Relaxed surfaces of Ti2IrSn (I4/mmm)

Miller indices refer to the conventional cell with roughly a = 3.0 Å, c = 30.7 Å. A slab's termination, or an adsorbate's site, needn't be the most stable one. Unless it was free, the lattice is the bulk crystal's, which may come from another functional.

A (001) slab (2 Ir, 2 Sn and 4 Ti atoms), relaxed in PBEsol:
8
Lattice="3.0418 0 0 0 3.0418 0 0 0 26.6764" pbc="T T F"
Sn 0 0 7.12
Ti 1.521 1.521 9.315
Ir 0 0 10.933
Ti 1.521 1.521 12.495
Ti 0 0 14.181
Ir 1.521 1.521 15.743
Ti 0 0 17.361
Sn 1.521 1.521 19.556

A (107) slab (10 Ir, 10 Sn and 20 Ti atoms), relaxed in PBEsol:
40
Lattice="3.0418 0 0 -1.5209 18.2649 0 0 0 26.7944" pbc="T T F"
Ti 0 17.883 7.696
Sn 1.521 11.459 7.806
Ti 0 13.834 7.775
Ir 1.521 15.879 7.921
Sn 1.521 6.248 8.64
Ti 0 3.806 8.941
Ir 1.521 1.917 9.547
Ti 1.521 18.085 9.885
Ir 1.521 13.574 10.026
Ti 0 15.847 9.988
Sn 1.521 8.828 10.089
Ti 0 11.359 10.258
Sn 1.521 4.667 11.263
Ti 0 2.243 11.634
Ir 1.521 0.031 12.045
Ti 0 13.89 12.247
Ti 1.521 16.151 12.222
Ir 1.521 11.706 12.403
Ti 0 9.494 12.603
Sn 1.521 7.048 12.777
Sn 1.521 2.887 14.018
Ti 0 0.44 14.191
Ir 0 16.493 14.392
Ti 1.521 14.309 14.548
Ti 0 12.048 14.573
Ir 1.521 9.904 14.749
Ti 0 7.691 15.16
Sn 1.521 5.267 15.531
Ti 1.521 16.84 16.536
Sn 1.521 1.106 16.706
Ti 1.521 12.352 16.806
Ir 0 14.625 16.769
Ti 0 10.115 16.909
Ir 1.521 8.017 17.247
Ti 0 6.129 17.853
Sn 1.521 3.686 18.154
Ir 0 12.32 18.873
Ti 1.521 14.365 19.02
Sn 0 16.74 18.989
Ti 1.521 10.316 19.099

A (103) slab (8 Ir, 8 Sn and 16 Ti atoms), relaxed in PBEsol:
32
Lattice="3.0418 0 0 -1.5209 15.5267 0 0 0 25.4883" pbc="T T F"
Sn 0 2.973 6.719
Ti 1.521 6.842 7.535
Ti 0 11.425 7.535
Ir 0 5.071 8.488
Ir 1.521 9.858 8.552
Sn 1.521 13.255 9.096
Ti 1.521 2.919 9.296
Ti 0 7.943 9.445
Sn 0 0.539 9.926
Ti 1.521 5.916 10.358
Ti 0 10.954 10.404
Ir 0 3.914 11.253
Ir 1.521 8.935 11.407
Ti 1.521 1.886 12.167
Ti 0 7.013 12.321
Sn 1.521 12.375 12.401
Sn 1.521 15.103 13.087
Ti 1.521 4.939 13.167
Ti 0 10.065 13.321
Ir 0 3.016 14.081
Ir 1.521 8.037 14.235
Ti 1.521 0.998 15.084
Ti 0 6.035 15.13
Sn 1.521 11.413 15.562
Ti 1.521 4.009 16.043
Ti 0 9.032 16.192
Sn 1.521 14.223 16.393
Ir 0 2.094 16.936
Ir 1.521 6.88 17.001
Ti 1.521 0.526 17.953
Ti 0 5.109 17.954
Sn 1.521 8.978 18.769

A (219) slab (18 Ir, 18 Sn and 36 Ti atoms), relaxed in PBEsol:
72
Lattice="6.8017 0 0 -2.0405 16.0541 0 0 0 24.9258" pbc="T T F"
Sn -1.346 12.058 6.282
Sn 4.264 1.939 7.477
Ti 6.075 4.209 7.514
Ti 5.372 9.353 7.483
Ti 2.734 12.386 7.539
Ti 3.378 7.082 7.59
Ir 0.659 10.928 7.686
Ir 1.371 5.526 7.801
Sn 1.342 2.4 8.269
Sn 2.138 15.112 8.254
Ti 2.696 9.634 8.618
Ti 3.41 4.413 8.716
Ti 0.67 7.79 8.712
Ti 0.022 13.134 8.743
Ir 5.379 6.129 8.831
Ir 4.695 11.342 8.853
Sn -0.709 15.757 9.455
Ti 4.761 8.424 9.941
Ti 4.111 13.696 9.91
Sn 5.534 2.887 10.048
Ir 2.751 6.782 10.048
Ti 0.018 10.18 9.961
Ir 2.062 11.919 10.019
Ti 0.686 4.945 10.057
Sn 5.493 0.219 10.968
Ir -0.009 7.254 11.235
Ti 2.036 8.936 11.228
Ti 4.075 10.717 11.227
Ir -0.674 12.437 11.229
Ti 1.37 14.21 11.157
Sn 2.717 3.374 11.273
Ti 4.725 5.473 11.302
Sn 2.678 0.72 12.175
Ti 1.355 11.268 12.447
Ir 3.401 12.96 12.446
Ti -1.364 14.721 12.387
Ti 2.044 6.002 12.539
Ir 4.081 7.763 12.479
Ti -0.675 9.455 12.479
Sn 0.043 3.948 12.751
Ti 2.757 15.249 13.623
Sn 0.004 1.295 13.653
Ir 1.354 8.285 13.696
Ti 3.406 10.005 13.699
Ti -1.356 11.787 13.697
Ir 0.689 13.469 13.691
Ti -0.69 6.513 13.769
Sn 4.03 4.45 13.958
Sn 3.989 1.781 14.877
Ir 5.42 8.803 14.907
Ir 4.731 13.94 14.878
Ti -0.005 15.777 14.869
Ti 3.371 7.026 15.016
Ti 0.662 10.543 14.965
Ti 2.721 12.298 14.985
Sn 1.389 4.966 15.47
Ir 2.786 9.381 16.073
Ir 2.103 14.593 16.095
Ti 6.113 0.256 16.21
Ti 0.658 7.589 16.183
Ti 0.01 12.932 16.214
Ti 4.786 11.088 16.308
Sn 1.379 2.268 16.657
Sn 5.344 5.611 16.672
Ir -0.691 15.197 17.124
Ir 0.021 9.794 17.24
Ti 4.104 13.64 17.335
Ti 3.448 0.459 17.412
Sn 5.258 2.729 17.449
Ti 4.747 8.337 17.387
Ti 2.11 11.37 17.443
Sn 2.026 8.665 18.643
